Relaxed surfaces of Ca3MgNaOs2Si2 (P4/nmm)

Miller indices refer to the conventional cell with roughly a = 4.2 Å, c = 25.4 Å. A slab's termination, or an adsorbate's site, needn't be the most stable one. Unless it was free, the lattice is the bulk crystal's, which may come from another functional.

A (110) slab (24 Ca, 8 Mg, 8 Na, 16 Os and 16 Si atoms), relaxed in r2SCAN+rVV10:
72
Lattice="5.88 0 0 0 25.9806 0 0 0 26.78" pbc="T T F"
Os 1.545 22.638 7.69
Os 4.335 22.638 7.69
Ca 0 24.884 8.667
Ca 2.94 1.373 8.811
Ca 2.94 20.371 8.848
Si 0 21.354 8.945
Ca 0 5.549 9.021
Na 2.94 11.888 9.014
Na 0 14.04 9
Si 2.94 24.028 8.988
Si 0 2.162 9.056
Si 2.94 4.693 9.182
Ca 2.94 16.39 9.227
Mg 2.94 7.547 9.323
Ca 0 9.519 9.304
Mg 0 18.409 9.266
Os 1.472 3.369 10.425
Os 4.408 3.369 10.425
Os 1.459 22.678 10.371
Os 4.421 22.678 10.371
Mg 2.94 18.499 11.764
Si 2.94 21.507 11.847
Si 2.94 2.155 11.925
Mg 0 7.466 11.902
Na 0 12.059 11.92
Na 2.94 13.902 11.891
Ca 0 20.408 11.902
Si 0 23.861 11.875
Ca 2.94 24.86 11.876
Ca 0 1.138 11.988
Si 0 4.511 11.962
Ca 0 16.453 12.008
Ca 2.94 9.527 12.074
Ca 2.94 5.665 12.15
Os 1.471 3.325 13.424
Os 4.409 3.325 13.424
Os 1.471 22.655 13.356
Os 4.409 22.655 13.356
Ca 2.94 20.316 14.63
Ca 2.94 16.454 14.706
Ca 0 9.528 14.772
Si 0 21.47 14.818
Ca 0 24.843 14.792
Ca 2.94 1.12 14.904
Si 0 2.119 14.905
Si 2.94 4.474 14.933
Ca 0 5.573 14.878
Na 2.94 12.078 14.889
Na 0 13.922 14.86
Mg 0 18.515 14.878
Si 2.94 23.825 14.855
Mg 2.94 7.482 15.016
Os 1.459 3.302 16.409
Os 4.421 3.302 16.409
Os 1.472 22.612 16.355
Os 4.408 22.612 16.355
Mg 0 7.572 17.514
Ca 0 16.461 17.476
Mg 2.94 18.434 17.457
Ca 2.94 9.591 17.553
Si 2.94 21.288 17.598
Si 0 23.819 17.724
Si 2.94 1.953 17.792
Si 0 4.627 17.835
Na 0 11.94 17.78
Na 2.94 14.093 17.766
Ca 0 20.431 17.759
Ca 2.94 5.61 17.932
Ca 2.94 24.608 17.969
Ca 0 1.097 18.113
Os 1.545 3.342 19.09
Os 4.335 3.342 19.09

A (203) slab (36 Ca, 12 Mg, 12 Na, 24 Os and 24 Si atoms), relaxed in r2SCAN+rVV10 with the first 40 atoms held:
108
Lattice="4.1578 0 0 0 53.4373 0 0 0 26.719" pbc="T T F"
Ca 1.039 14.734 11.123
Mg 1.039 32.456 11.102
Ca 3.118 7.618 11.553
Mg 3.118 43.332 11.574
Ca 1.039 52.436 11.622
Si 3.118 26.709 11.86
Ca 1.039 18.455 12.017
Os 3.118 1.165 12.142
Os 1.039 27.884 12.142
Na 1.039 36.701 12.12
Si 3.118 46.274 12.281
Si 1.039 2.311 12.417
Na 3.118 11.884 12.577
Os 3.118 20.701 12.556
Os 1.039 47.42 12.556
Ca 3.118 30.13 12.681
Si 1.039 21.876 12.838
Mg 1.039 5.253 13.123
Ca 1.039 40.967 13.145
Ca 3.118 49.586 13.076
Mg 3.118 16.128 13.596
Ca 1.039 25.232 13.643
Ca 3.118 33.851 13.574
Si 3.118 52.943 13.881
Ca 1.039 44.689 14.038
Na 1.039 9.497 14.142
Os 1.039 0.68 14.163
Os 3.118 27.399 14.163
Si 3.118 19.07 14.302
Si 1.039 28.545 14.438
Os 1.039 20.216 14.577
Na 3.118 38.117 14.599
Os 3.118 46.934 14.577
Ca 3.118 2.926 14.702
Si 1.039 48.109 14.859
Ca 3.118 22.383 15.097
Mg 1.039 31.486 15.145
Ca 1.039 13.763 15.166
Ca 3.118 6.647 15.596
Mg 3.118 42.362 15.617
Ca 1.039 0.391 7.422
Mg 3.118 44.479 7.705
Si 3.118 27.965 7.788
Ca 3.118 8.591 7.854
Ca 1.039 19.757 7.948
Na 1.039 37.82 7.949
Os 3.118 2.257 8.209
Na 3.118 13.37 8.215
Os 1.039 28.906 8.178
Si 3.118 47.288 8.256
Si 1.039 3.341 8.428
Os 3.118 21.784 8.62
Ca 3.118 31.041 8.581
Os 1.039 48.362 8.572
Si 1.039 22.874 8.83
Ca 3.118 50.476 8.898
Mg 1.039 6.1 9.094
Ca 1.039 41.951 9.11
Ca 1.039 26.193 9.389
Mg 3.118 17.14 9.609
Ca 3.118 34.881 9.689
Si 3.118 0.485 9.807
Ca 1.039 45.704 10.037
Os 1.039 1.645 10.143
Na 1.039 10.777 10.054
Os 3.118 28.379 10.134
Si 3.118 20.049 10.253
Si 1.039 29.559 10.453
Na 3.118 39.062 10.549
Os 1.039 21.201 10.559
Os 3.118 47.925 10.558
Ca 3.118 3.899 10.695
Si 1.039 49.114 10.829
Ca 3.118 23.398 11.083
Ca 1.039 51.42 15.636
Si 3.118 25.704 15.89
Ca 1.039 17.482 16.024
Os 3.118 0.18 16.16
Os 1.039 26.893 16.161
Na 1.039 35.756 16.17
Si 3.118 45.26 16.266
Si 1.039 1.332 16.466
Os 3.118 19.736 16.576
Os 1.039 46.439 16.585
Na 3.118 10.604 16.665
Ca 3.118 29.114 16.682
Si 1.039 20.896 16.912
Ca 1.039 39.937 17.03
Mg 1.039 4.241 17.11
Ca 3.118 48.625 17.33
Mg 3.118 15.281 17.625
Ca 3.118 32.867 17.609
Ca 1.039 24.342 17.821
Si 3.118 51.945 17.889
Os 3.118 26.456 18.147
Ca 1.039 43.777 18.138
Os 1.039 53.034 18.099
Si 3.118 18.04 18.291
Na 1.039 8.01 18.504
Os 1.039 19.124 18.51
Si 1.039 27.53 18.463
Os 3.118 45.912 18.541
Ca 3.118 1.624 18.771
Na 3.118 36.998 18.77
Ca 1.039 12.79 18.865
Si 1.039 46.853 18.931
Mg 1.039 30.339 19.014
Ca 3.118 20.99 19.297
